Relaxed structures: P6422 TaSi2(10-11) on Pbcn W2C(010)

2 cells of TaSi2(10-11) on 3 of W2C(010), with [1-210] along [100]; the film is strained by +0.6% and −1.3% in the plane and +0.1% along its normal. The learned potential PET-MAD placed the film on the substrate, for up to three pairs of terminations. DFT then relaxed up to 6 Å on each side of the interface, with the rest of the substrate held and the rest of the film rigid, and the same atoms of each slab alone.

The interface (24 C, 48 Si, 24 Ta and 48 W atoms), relaxed in r2SCAN+rVV10:
144
Lattice="4.7048 0 0 0 15.5824 0 0 0 38.4" pbc="T T F"
C 2.348 3.896 6.543
C 2.348 9.09 6.543
C 2.348 14.284 6.543
W 3.344 0.396 6.83
W 1.37 2.192 6.833
W 3.344 5.59 6.83
W 1.37 7.386 6.833
W 3.344 10.785 6.83
W 1.37 12.581 6.833
C 4.704 1.294 8.17
W 3.512 3.009 8.177
W 1.194 4.775 8.178
C 4.704 6.488 8.17
W 3.512 8.204 8.177
W 1.194 9.969 8.178
C 4.704 11.682 8.17
W 3.512 13.398 8.177
W 1.194 15.163 8.178
W 3.5 0.425 9.699
W 1.203 2.167 9.697
C 0 3.893 9.686
W 3.5 5.62 9.699
W 1.203 7.361 9.697
C 0 9.087 9.686
W 3.5 10.814 9.699
W 1.203 12.555 9.697
C 0 14.281 9.686
C 2.352 1.298 11.236
W 3.565 3.02 11.21
W 1.139 4.77 11.212
C 2.352 6.493 11.236
W 3.565 8.214 11.21
W 1.139 9.964 11.212
C 2.352 11.687 11.236
W 3.565 13.408 11.21
W 1.139 15.158 11.212
C 2.361 3.861 12.721
W 3.553 5.581 12.701
W 1.142 7.371 12.683
C 2.345 9.092 12.683
W 3.552 10.813 12.697
W 1.141 12.593 12.697
C 2.345 14.316 12.701
W 3.552 0.452 12.773
W 1.156 2.157 12.764
C 0.019 6.47 14.188
W 3.483 8.187 14.206
W 1.21 9.969 14.242
C 4.686 11.68 14.212
W 3.525 13.457 14.202
W 3.499 2.989 14.346
W 1.202 4.72 14.251
W 1.224 15.201 14.31
C 0.026 1.315 14.377
W 3.5 5.618 15.643
W 1.222 7.385 15.631
C 4.683 9.071 15.699
W 3.463 10.774 15.671
W 1.187 12.547 15.666
C 0.004 3.861 15.825
C 0.018 14.307 15.755
W 3.548 0.459 15.953
W 1.22 2.121 16.005
W 3.493 13.289 17.089
W 1.243 4.851 17.211
C 2.274 6.594 17.209
W 3.435 8.261 17.168
W 1.156 9.928 17.211
C 2.35 11.592 17.301
W 1.309 15.011 17.282
W 3.476 3.142 17.382
C 2.368 1.273 17.809
Si 3.763 5.926 18.215
Si 0.838 12.403 18.241
Si 4.276 0.891 18.578
Si 2.096 8.756 19.168
Ta 3.345 11.081 19.249
Ta 0.989 3.06 19.331
Si 3.151 13.707 19.5
Si 0.975 5.691 19.595
Ta 1.997 0.356 19.939
Ta 4.445 8.047 19.918
Si 3.371 2.445 20.53
Si 0.942 10.341 20.543
Ta 3.28 5.014 20.584
Ta 0.901 12.902 20.679
Si 4.413 15.156 21.032
Si 2.14 7.273 21.095
Si 0.836 1.75 21.699
Si 0.874 4.258 21.739
Si 3.228 9.54 21.681
Si 3.203 12.095 21.723
Si 4.45 6.489 22.385
Si 2.091 14.33 22.413
Si 3.318 3.577 22.85
Ta 3.267 0.984 22.892
Ta 0.933 8.769 22.864
Si 0.972 11.384 22.881
Ta 2.099 5.787 23.477
Ta 4.446 13.604 23.476
Si 0.974 0.228 24.086
Ta 0.923 2.835 24.051
Si 3.326 8.019 24.086
Ta 3.275 10.626 24.051
Si 4.45 5.1 24.582
Si 2.098 12.891 24.582
Si 0.865 7.314 25.188
Si 3.218 15.105 25.188
Si 3.22 2.079 25.257
Si 0.867 9.87 25.257
Si 2.099 4.299 25.86
Si 4.451 12.091 25.86
Si 0.972 1.383 26.357
Ta 3.272 6.566 26.389
Si 3.324 9.174 26.357
Ta 0.92 14.357 26.389
Ta 4.448 3.6 26.957
Ta 2.096 11.391 26.957
Ta 3.279 0.66 27.538
Si 0.97 5.796 27.51
Ta 0.927 8.451 27.538
Si 3.322 13.587 27.51
Si 2.083 2.898 28.086
Si 4.435 10.689 28.086
Si 3.207 5.105 28.662
Si 3.213 7.69 28.722
Si 0.855 12.896 28.662
Si 0.861 15.481 28.722
Si 4.444 2.111 29.405
Si 2.092 9.902 29.405
Si 0.977 6.957 29.656
Si 3.329 14.748 29.656
Ta 0.888 4.397 29.841
Ta 3.241 12.188 29.841
Ta 2.085 1.351 30.463
Ta 4.438 9.143 30.463
Si 3.196 3.666 30.993
Ta 3.292 6.246 30.951
Si 0.844 11.457 30.993
Ta 0.94 14.038 30.951
Si 4.481 0.962 31.627
Si 2.128 8.753 31.627
Si 0.913 6.682 31.993
Si 3.266 14.473 31.993

The strained slab of P6422 TaSi2(10-11) alone (48 Si and 24 Ta atoms), relaxed in r2SCAN+rVV10:
72
Lattice="4.7048 0 0 0 15.5824 0 0 0 26.88" pbc="T T F"
Si 3.478 2.868 6.576
Si 1.132 10.684 6.574
Si 4.601 0.659 7.096
Si 2.247 8.466 7.1
Si 0.967 5.595 7.637
Si 3.323 13.393 7.631
Ta 1.151 3.019 7.666
Ta 3.506 10.816 7.664
Ta 2.243 0.08 8.201
Ta 4.595 7.869 8.201
Ta 3.371 4.831 8.778
Ta 1.021 12.623 8.777
Si 3.512 2.232 8.889
Si 1.157 10.022 8.885
Si 2.25 7.106 9.225
Si 4.603 14.898 9.228
Si 1.011 1.554 9.904
Si 3.363 9.346 9.902
Si 1.002 4.12 9.98
Si 3.356 11.912 9.979
Si 4.582 6.315 10.55
Si 2.231 14.107 10.549
Ta 3.432 0.768 11.103
Si 3.458 3.409 11.104
Ta 1.079 8.559 11.102
Si 1.107 11.2 11.103
Ta 2.244 5.616 11.688
Ta 4.596 13.407 11.689
Si 1.118 0.033 12.306
Ta 1.067 2.641 12.272
Si 3.47 7.825 12.306
Ta 3.419 10.432 12.272
Si 4.595 4.905 12.803
Si 2.242 12.697 12.803
Si 1.009 7.119 13.409
Si 3.362 14.91 13.409
Si 3.364 1.884 13.478
Si 1.011 9.676 13.478
Si 2.243 4.105 14.081
Si 4.595 11.896 14.081
Si 1.116 1.189 14.578
Ta 3.416 6.372 14.609
Si 3.468 8.98 14.578
Ta 1.064 14.163 14.609
Ta 4.592 3.406 15.178
Ta 2.24 11.197 15.178
Si 1.114 5.601 15.731
Si 3.466 13.393 15.731
Ta 3.423 0.466 15.758
Ta 1.071 8.257 15.758
Si 2.227 2.703 16.307
Si 4.579 10.495 16.307
Si 3.351 4.91 16.882
Si 3.357 7.495 16.942
Si 0.999 12.702 16.882
Si 1.005 15.287 16.942
Si 4.588 1.916 17.626
Si 2.236 9.708 17.626
Si 1.121 6.762 17.876
Si 3.473 14.553 17.876
Ta 1.032 4.202 18.062
Ta 3.385 11.993 18.062
Ta 2.229 1.157 18.684
Ta 4.582 8.948 18.684
Si 3.34 3.471 19.213
Ta 3.436 6.052 19.172
Si 0.988 11.262 19.213
Ta 1.083 13.843 19.172
Si 4.625 0.768 19.848
Si 2.272 8.559 19.848
Si 1.057 6.488 20.214
Si 3.409 14.279 20.214

The interface (24 C, 48 Si, 24 Ta and 48 W atoms), relaxed in r2SCAN+rVV10:
144
Lattice="4.7048 0 0 0 15.5824 0 0 0 38.4" pbc="T T F"
C 2.348 1.294 6.512
C 2.348 6.488 6.512
C 2.348 11.682 6.512
W 3.605 2.858 6.854
W 1.098 4.918 6.856
W 3.605 8.052 6.854
W 1.098 10.113 6.856
W 3.605 13.246 6.854
W 1.098 15.307 6.856
W 3.62 0.4 8.076
W 1.087 2.187 8.077
C 2.354 3.89 8.085
W 3.62 5.594 8.076
W 1.087 7.381 8.077
C 2.354 9.085 8.085
W 3.62 10.788 8.076
W 1.087 12.576 8.077
C 2.354 14.279 8.085
C 0 1.295 9.667
W 3.487 3.035 9.672
W 1.216 4.747 9.668
C 0 6.489 9.667
W 3.487 8.229 9.672
W 1.216 9.941 9.668
C 0 11.683 9.667
W 3.487 13.424 9.672
W 1.216 15.135 9.668
W 3.488 0.425 11.146
W 1.214 2.166 11.147
C 0 3.893 11.143
W 3.488 5.619 11.146
W 1.214 7.361 11.147
C 0 9.087 11.143
W 3.488 10.813 11.146
W 1.214 12.555 11.147
C 0 14.281 11.143
C 2.366 1.291 12.7
W 3.559 3.022 12.673
W 1.134 4.768 12.684
C 2.325 6.509 12.708
W 3.555 8.216 12.707
W 1.137 9.953 12.708
C 2.364 11.666 12.692
W 3.559 13.404 12.675
W 1.153 15.164 12.681
W 3.55 5.619 14.145
W 1.147 12.556 14.137
W 3.566 0.447 14.228
W 1.161 2.16 14.172
C 2.353 3.897 14.158
W 1.127 7.369 14.23
C 2.357 9.073 14.214
W 3.546 10.796 14.208
C 2.347 14.292 14.158
W 3.563 13.436 15.632
W 3.536 3.014 15.658
W 1.156 4.761 15.658
W 1.177 9.969 15.728
C 4.675 11.664 15.73
W 1.213 15.148 15.718
C 0.044 1.303 15.811
C 4.637 6.519 15.771
W 3.452 8.262 15.835
W 3.417 5.436 17.044
W 1.29 12.607 16.978
W 1.291 2.266 17.131
W 3.473 0.359 17.17
W 1.133 7.51 17.241
C 4.674 3.824 17.326
W 3.541 10.849 17.324
C 0.06 14.264 17.303
C 0.009 9.184 17.423
Si 1.124 5.133 18.321
Si 3.345 13.381 18.26
Si 2.47 8.953 18.825
Si 0.04 1.258 19.094
Si 1.263 11.725 19.32
Ta 1.17 14.425 19.3
Si 3.4 4.038 19.372
Ta 3.653 6.611 19.495
Ta 0.031 9.448 19.873
Ta 2.361 1.758 19.993
Si 1.32 7.327 20.569
Ta 3.592 12.484 20.578
Si 3.569 15.101 20.566
Ta 1.139 4.763 20.774
Si 2.409 10.234 21.011
Si 0.026 2.517 21.124
Si 1.143 0.254 21.713
Si 3.543 8.08 21.735
Si 1.182 13.271 21.705
Si 3.481 5.494 21.82
Si 2.41 3.266 22.407
Si 0.055 11.065 22.387
Ta 3.575 1.006 22.916
Si 1.265 6.239 22.921
Ta 1.252 8.835 22.916
Si 3.633 13.984 22.859
Ta 0.053 3.993 23.524
Ta 2.401 11.78 23.48
Si 1.28 1.777 24.117
Ta 3.581 6.96 24.082
Si 3.632 9.568 24.117
Ta 1.229 14.752 24.082
Si 2.404 4.696 24.613
Si 0.052 12.487 24.613
Si 3.524 2.482 25.219
Si 1.172 10.273 25.219
Si 1.173 7.717 25.288
Si 3.526 15.508 25.288
Si 0.052 5.496 25.891
Si 2.405 13.287 25.891
Si 1.278 0.621 26.388
Ta 1.226 3.23 26.42
Si 3.63 8.412 26.388
Ta 3.578 11.021 26.42
Ta 2.402 6.196 26.988
Ta 0.05 13.987 26.988
Si 3.628 4 27.541
Si 1.276 11.791 27.541
Ta 3.585 1.344 27.569
Ta 1.233 9.136 27.569
Si 0.036 6.898 28.117
Si 2.389 14.689 28.117
Si 1.161 4.691 28.693
Si 3.513 12.482 28.693
Si 1.167 2.106 28.753
Si 3.52 9.897 28.753
Si 2.398 7.685 29.436
Si 0.046 15.476 29.436
Si 3.635 2.839 29.687
Si 1.283 10.63 29.687
Ta 3.547 5.399 29.872
Ta 1.194 13.19 29.872
Ta 2.391 0.653 30.494
Ta 0.039 8.444 30.494
Ta 1.246 3.549 30.982
Si 1.15 6.13 31.024
Ta 3.598 11.34 30.982
Si 3.502 13.921 31.024
Si 0.082 1.042 31.658
Si 2.434 8.834 31.658
Si 3.572 3.113 32.024
Si 1.219 10.905 32.024

The strained slab of P6422 TaSi2(10-11) alone (48 Si and 24 Ta atoms), relaxed in r2SCAN+rVV10:
72
Lattice="4.7048 0 0 0 15.5824 0 0 0 26.88" pbc="T T F"
Si 1.736 2.358 6.793
Si 4.089 10.149 6.793
Si 2.807 7.188 7.325
Si 0.455 14.979 7.325
Ta 2.942 4.629 7.399
Ta 0.59 12.42 7.399
Ta 4.066 1.673 7.927
Ta 1.714 9.464 7.927
Si 0.617 3.878 8.321
Si 2.969 11.67 8.321
Ta 0.504 6.445 8.475
Ta 2.857 14.236 8.475
Si 1.732 0.949 8.861
Si 4.084 8.74 8.861
Si 2.812 3.164 9.59
Si 0.46 10.955 9.59
Si 2.821 5.709 9.685
Si 0.468 13.5 9.685
Si 4.049 0.121 10.239
Si 1.697 7.913 10.239
Ta 0.53 2.375 10.746
Si 0.581 4.99 10.727
Ta 2.882 10.166 10.746
Si 2.933 12.781 10.727
Ta 4.064 7.212 11.377
Ta 1.712 15.003 11.377
Si 2.928 1.637 11.968
Ta 2.886 4.241 11.959
Si 0.575 9.428 11.968
Ta 0.533 12.032 11.959
Si 1.708 6.506 12.477
Si 4.061 14.297 12.477
Si 0.476 0.928 13.083
Si 2.828 8.72 13.083
Si 0.478 3.485 13.152
Si 2.83 11.276 13.152
Si 4.061 5.705 13.755
Si 1.709 13.497 13.755
Ta 2.883 0.181 14.284
Si 2.935 2.789 14.252
Ta 0.53 7.972 14.284
Si 0.582 10.581 14.252
Ta 1.71 5.003 14.864
Ta 4.063 12.794 14.864
Ta 0.525 2.036 15.425
Si 2.933 7.221 15.45
Ta 2.877 9.827 15.425
Si 0.581 15.012 15.45
Si 4.071 4.271 15.972
Si 1.719 12.063 15.972
Si 2.809 1.275 16.638
Si 0.468 6.504 16.577
Si 0.457 9.066 16.638
Si 2.82 14.295 16.577
Si 1.673 3.489 17.275
Si 4.026 11.28 17.275
Ta 2.867 5.764 17.664
Ta 0.515 13.555 17.664
Si 0.557 0.574 17.762
Si 2.909 8.365 17.762
Ta 4.03 2.815 18.352
Ta 1.678 10.606 18.352
Ta 0.543 7.61 18.904
Ta 2.895 15.402 18.904
Si 0.576 5.001 18.988
Si 2.929 12.792 18.988
Si 1.692 2.095 19.448
Si 4.044 9.886 19.448
Si 2.879 4.532 20.033
Si 2.916 6.998 20.017
Si 0.527 12.323 20.033
Si 0.563 14.79 20.017
